Relaxed point defects in Cd2TeSe (P-4m2)

Each is one defect in a periodic cell, named by the atoms that it adds and removes. Nearby atoms may have rearranged, and its site needn't be the most stable one. Unless it was free, the lattice is the bulk crystal's, which may come from another functional.

One interstitial Ag atom (AgCd6Se3Te3), relaxed in r2SCAN+rVV10 with the lattice free:
13
Lattice="-0.0001 0 -6.408 -4.4238 -4.447 0 -9.0811 4.6785 0.0001" pbc="T T T"
Cd -4.465 -2.108 -4.713
Cd -9.123 2.382 -4.713
Cd -4.582 2.36 -4.732
Se -6.73 -2.106 -3.299
Se -6.857 2.38 -3.299
Se -2.253 -2.202 -3.148
Cd -11.271 0.085 -1.773
Cd -6.794 0.137 -1.823
Cd -2.316 0.189 -1.773
Ag -2.253 -2.202 -0.151
Te -8.986 0.113 -0.067
Te -4.601 0.161 -0.067
Te -0.041 0.021 -0.031

One interstitial Al atom (AlCd32Se16Te16), relaxed in r2SCAN+rVV10 with the lattice free:
65
Lattice="-8.9859 -8.9859 0 -8.9859 8.9859 0 26.9576 0 -12.5941" pbc="T T T"
Te 13.486 -4.488 -12.584
Te 17.964 -4.483 -12.584
Te 8.979 -0.01 -12.584
Te 13.491 -0.01 -12.584
Te 17.969 -0.005 -12.584
Te 22.472 -0.005 -12.584
Al 11.235 2.246 -12.584
Te 13.491 4.503 -12.584
Te 17.969 4.498 -12.584
Cd 13.429 -6.739 -10.912
Cd 8.985 -2.263 -10.872
Cd 13.484 -2.263 -10.872
Cd 17.971 -2.23 -10.872
Cd 18.026 2.246 -10.912
Cd 13.484 6.756 -10.872
Cd 8.792 2.246 -10.786
Cd 13.678 2.246 -10.786
Se 11.235 2.246 -9.493
Se 11.235 -6.739 -9.413
Se 6.742 -2.246 -9.427
Se 11.235 -2.249 -9.436
Se 15.728 -2.246 -9.427
Se 6.616 2.246 -9.357
Se 15.853 2.246 -9.357
Se 11.235 6.742 -9.436
Cd 11.235 -4.487 -7.973
Cd 2.249 -0.006 -7.973
Cd 11.235 0.005 -8
Cd 11.235 4.488 -8
Cd 6.777 -4.464 -7.942
Cd 6.707 -0.029 -7.942
Cd 15.762 -0.029 -7.942
Cd 6.707 4.522 -7.942
Te 4.497 -4.517 -6.318
Te 0.026 -0.001 -6.255
Te 4.472 -0.001 -6.255
Te 8.987 0.024 -6.318
Te 13.482 0.024 -6.318
Te 0.026 4.494 -6.255
Te 4.472 4.494 -6.255
Te 8.987 4.469 -6.318
Cd -0.003 -6.739 -4.601
Cd -0.027 -2.281 -4.632
Cd 4.525 -2.281 -4.632
Cd -4.461 -2.212 -4.632
Cd -4.485 2.246 -4.601
Cd 0.007 2.246 -4.574
Cd 4.49 2.246 -4.574
Cd -0.027 6.774 -4.632
Se 2.249 -2.372 -3.216
Se -6.737 -2.121 -3.216
Se -6.737 2.246 -3.161
Se -2.241 -6.739 -3.138
Se -2.244 -2.246 -3.147
Se -2.247 2.246 -3.138
Se 2.249 2.246 -3.08
Se -2.244 6.739 -3.147
Cd -6.737 -4.296 -1.788
Cd 2.249 -0.197 -1.788
Cd -2.228 -4.49 -1.702
Cd -11.214 -0.003 -1.702
Cd -2.261 -0.003 -1.702
Cd -6.737 0.052 -1.662
Cd -6.737 4.441 -1.662
Cd -2.261 4.496 -1.702

One interstitial Li atom (Cd32LiSe16Te16), relaxed in r2SCAN+rVV10 with the lattice free:
65
Lattice="-8.9762 -8.961 0 -8.9762 8.9609 0 0 26.8829 -12.6025" pbc="T T T"
Li -6.73 17.939 -10.985
Cd -9.054 15.652 -10.925
Cd -13.467 20.173 -10.93
Cd -9.054 20.226 -10.925
Cd -4.405 20.226 -10.925
Cd -13.382 24.613 -10.925
Cd -8.969 24.666 -10.93
Cd -4.491 24.666 -10.93
Cd -8.969 29.134 -10.93
Se -6.73 15.782 -9.503
Se -6.73 20.097 -9.503
Se -15.706 20.183 -9.482
Se -6.73 24.656 -9.482
Se -11.245 15.698 -9.449
Se -11.245 20.18 -9.449
Se -2.215 20.18 -9.449
Se -11.191 24.659 -9.449
Cd -11.218 13.459 -7.991
Cd -6.73 13.459 -8.038
Cd -15.706 17.939 -8.022
Cd -11.23 17.939 -8.002
Cd -2.23 17.939 -8.002
Cd -11.218 22.42 -7.991
Cd -6.73 22.419 -8.037
Cd -6.73 17.939 -7.839
Te -13.418 8.978 -6.272
Te -8.962 8.978 -6.323
Te -13.477 13.436 -6.335
Te -8.958 13.481 -6.335
Te -4.501 13.481 -6.335
Te -13.473 17.939 -6.323
Te -9.018 17.939 -6.272
Te -8.958 22.397 -6.335
Cd -8.961 6.727 -4.653
Cd -4.498 6.727 -4.653
Cd -8.961 11.23 -4.653
Cd -4.498 11.23 -4.653
Cd -8.973 2.272 -4.597
Cd -13.463 6.724 -4.597
Cd -13.463 11.232 -4.597
Cd -8.973 15.685 -4.597
Se -11.24 2.274 -3.18
Se -6.73 2.256 -3.154
Se -15.706 6.74 -3.154
Se -11.195 6.721 -3.18
Se -6.73 6.73 -3.181
Se -2.264 6.721 -3.18
Se -11.195 11.235 -3.18
Se -6.73 11.226 -3.181
Cd -11.17 0.017 -1.785
Cd -11.265 8.978 -1.785
Cd -6.73 8.978 -1.77
Cd -6.73 0.017 -1.694
Cd -15.706 4.493 -1.717
Cd -11.218 4.498 -1.703
Cd -6.73 4.502 -1.717
Cd -2.242 4.498 -1.703
Te -8.97 -4.452 -0.024
Te -13.443 0.017 -0.027
Te -8.99 0.017 -0.025
Te -4.469 0.017 -0.025
Te -13.466 4.509 -0.024
Te -8.97 4.486 -0.024
Te -4.489 4.486 -0.024
Te -8.993 8.978 -0.027

One interstitial O atom (Cd32OSe16Te16), relaxed in r2SCAN+rVV10 with the lattice free:
65
Lattice="-8.8852 -8.9417 0.0297 -8.8852 8.9417 0.0298 -26.6135 0.0001 -12.6035" pbc="T T T"
Te -35.488 -8.933 -12.567
Te -35.505 -4.483 -12.56
Te -35.529 0.009 -12.561
Te -35.505 4.5 -12.56
Cd -31.089 -6.655 -10.958
Cd -31.089 6.672 -10.958
Cd -35.463 -2.24 -10.898
Cd -31.051 -2.234 -10.917
Cd -26.658 -2.219 -10.9
Cd -26.658 2.236 -10.9
Cd -35.463 2.257 -10.898
Cd -31.051 2.251 -10.917
Se -28.844 -6.6 -9.519
Se -24.401 -2.279 -9.486
Se -24.401 2.296 -9.486
Se -28.844 6.618 -9.519
Se -33.255 -2.219 -9.419
Se -28.852 -2.213 -9.4
Se -33.255 2.236 -9.419
Se -28.852 2.23 -9.4
Cd -20.009 0.009 -8.339
Cd -24.222 0.009 -8.147
Cd -24.434 -4.482 -7.987
Cd -24.434 4.499 -7.987
Cd -28.859 -4.452 -7.942
Cd -33.229 0.009 -7.928
Cd -28.692 0.009 -7.915
Cd -28.859 4.469 -7.942
O -22.131 0.009 -7.57
Te -17.807 0.009 -6.476
Te -17.754 -4.451 -6.286
Te -22.215 -4.448 -6.276
Te -30.977 0.009 -6.266
Te -26.375 0.009 -6.303
Te -22.215 4.465 -6.276
Te -17.754 4.468 -6.286
Te -21.618 0.009 -5.658
Cd -17.862 -2.149 -4.673
Cd -17.862 2.167 -4.673
Cd -17.788 -6.711 -4.631
Cd -13.358 -2.221 -4.635
Cd -13.358 2.238 -4.635
Cd -17.788 6.728 -4.631
Cd -22.363 -2.362 -4.433
Cd -22.363 2.379 -4.433
Se -15.603 -2.184 -3.195
Se -11.117 -2.208 -3.174
Se -15.603 2.202 -3.195
Se -11.117 2.225 -3.174
Se -19.996 -2.246 -3.077
Se -19.996 2.263 -3.077
Se -15.666 -6.653 -3.021
Se -15.666 6.67 -3.021
Cd -15.596 -4.355 -1.661
Cd -11.076 -4.425 -1.688
Cd -15.559 0.009 -1.679
Cd -11.124 0.009 -1.684
Cd -6.685 0.009 -1.652
Cd -15.596 4.373 -1.66
Cd -11.076 4.442 -1.688
Cd -19.978 0.009 -1.634
Te -13.331 -4.483 -0.022
Te -13.341 0.009 0.033
Te -4.437 0.009 0.006
Te -13.331 4.5 -0.022

One interstitial F atom (Cd32FSe16Te16), relaxed in r2SCAN+rVV10 with the lattice free:
65
Lattice="-8.8947 -8.8947 0 -8.8947 8.8947 0 26.6841 0 -12.6913" pbc="T T T"
Te 17.792 0.021 -12.684
Te 17.792 -4.556 -12.629
Te 17.792 4.599 -12.628
Cd 13.304 -6.632 -11.006
Cd 17.792 -2.254 -11.035
Cd 13.385 -2.219 -11.006
Cd 13.385 2.262 -11.006
Cd 17.792 2.297 -11.035
Cd 13.304 6.675 -11.006
Cd 8.897 -1.974 -10.858
Cd 8.897 2.016 -10.858
Se 11.096 -6.674 -9.526
Se 6.596 -2.28 -9.526
Se 11.199 -2.28 -9.526
Se 15.593 -2.178 -9.526
F 8.897 0.021 -9.526
Se 15.593 2.22 -9.526
Se 6.596 2.323 -9.526
Se 11.199 2.323 -9.526
Se 11.096 6.717 -9.526
Cd 6.902 0.021 -8.194
Cd 10.892 0.021 -8.194
Cd 6.656 -4.466 -8.045
Cd 11.138 -4.466 -8.045
Cd 2.278 0.021 -8.016
Cd 15.516 0.021 -8.016
Cd 6.656 4.509 -8.045
Cd 11.138 4.509 -8.045
Te 8.897 -4.411 -6.354
Te 0.002 0.021 -6.368
Te 4.58 0.021 -6.423
Te 13.214 0.021 -6.423
Te 8.897 4.454 -6.354
Te 4.45 -4.426 -6.328
Te 4.45 4.469 -6.328
Te 8.897 0.021 -6.194
Cd -4.488 -2.165 -4.68
Cd 0.002 -2.204 -4.669
Cd 4.493 -2.165 -4.68
Cd -4.488 2.208 -4.68
Cd 0.002 2.247 -4.669
Cd 4.493 2.208 -4.68
Cd 0.002 -6.616 -4.579
Cd 0.002 6.659 -4.579
Se -2.244 -2.209 -3.23
Se 2.249 -2.209 -3.23
Se -2.244 2.251 -3.23
Se 2.249 2.251 -3.23
Se -2.228 -6.627 -3.13
Se -6.662 -2.225 -3.13
Se -6.662 2.268 -3.13
Se -2.228 6.669 -3.13
Cd -2.255 0.021 -1.781
Cd 2.259 0.021 -1.781
Cd -6.706 -4.469 -1.68
Cd -2.184 -4.383 -1.68
Cd -11.118 0.021 -1.691
Cd -6.667 0.021 -1.691
Cd -2.184 4.426 -1.68
Cd -6.706 4.512 -1.68
Te 0.002 0.021 -0.166
Te -4.445 -4.426 -0.033
Te -13.355 0.021 -0.006
Te -4.43 0.021 -0.006
Te -4.445 4.469 -0.033

One interstitial P atom (Cd32PSe16Te16, net moment 1 μB), relaxed in r2SCAN+rVV10 with the lattice free:
65
Lattice="-8.9993 -8.9603 -0.013 -9.0756 9.0371 0.0182 -0.1112 26.9748 -12.4759" pbc="T T T"
Te -9.15 18.121 -12.424
Te -4.658 22.495 -12.44
Cd -4.147 20.19 -10.956
Cd -13.831 20.303 -10.875
Cd -9.112 15.827 -10.808
Cd -9.623 20.394 -10.814
Cd -13.666 24.782 -10.831
Cd -9.176 24.814 -10.799
Cd -4.638 24.78 -10.787
Cd -9.144 29.312 -10.822
Se -6.387 19.222 -9.905
Se -6.844 15.549 -9.402
Se -11.379 15.824 -9.363
Se -6.907 24.899 -9.372
Se -15.972 20.267 -9.339
Se -11.74 20.334 -9.262
Se -11.432 24.804 -9.345
Se -2.19 20.279 -9.247
P -7.753 20.788 -9.149
Cd -6.843 13.397 -7.861
Cd -11.354 13.615 -7.872
Cd -2.328 17.977 -7.871
Cd -11.411 18.059 -7.896
Cd -6.759 17.637 -7.775
Cd -15.908 18.085 -7.835
Cd -11.453 22.585 -7.835
Cd -6.881 22.745 -7.829
Te -9.091 18.102 -6.294
Te -9.119 4.667 -6.197
Te -13.547 9.041 -6.153
Te -4.57 9.039 -6.205
Te -9.089 9.063 -6.189
Te -4.621 13.549 -6.163
Te -13.631 13.582 -6.223
Te -9.1 13.558 -6.212
Cd -9.046 2.364 -4.623
Cd -9.078 15.851 -4.606
Cd -13.608 6.81 -4.462
Cd -4.639 6.791 -4.544
Cd -9.135 6.853 -4.462
Cd -13.655 11.334 -4.534
Cd -9.125 11.319 -4.525
Cd -4.581 11.283 -4.519
Se -2.293 6.757 -3.244
Se -11.293 2.324 -3.147
Se -6.83 2.306 -3.124
Se -15.89 6.819 -3.078
Se -6.858 6.844 -3.061
Se -11.387 11.311 -3.107
Se -6.855 11.295 -3.092
Se -11.37 6.816 -3.025
Cd -11.211 0.011 -1.815
Cd -6.806 0.046 -1.68
Cd -6.852 4.563 -1.675
Cd -2.328 4.563 -1.746
Cd -15.893 4.548 -1.628
Cd -11.368 4.536 -1.636
Cd -11.332 9.084 -1.619
Cd -6.833 9.097 -1.569
Te -13.436 -0.01 -0.134
Te -9.119 -4.38 -0.047
Te -4.55 0.028 -0.021
Te -9.059 0.084 -0.016
Te -4.571 4.533 -0.048
Te -9.098 4.595 0.009
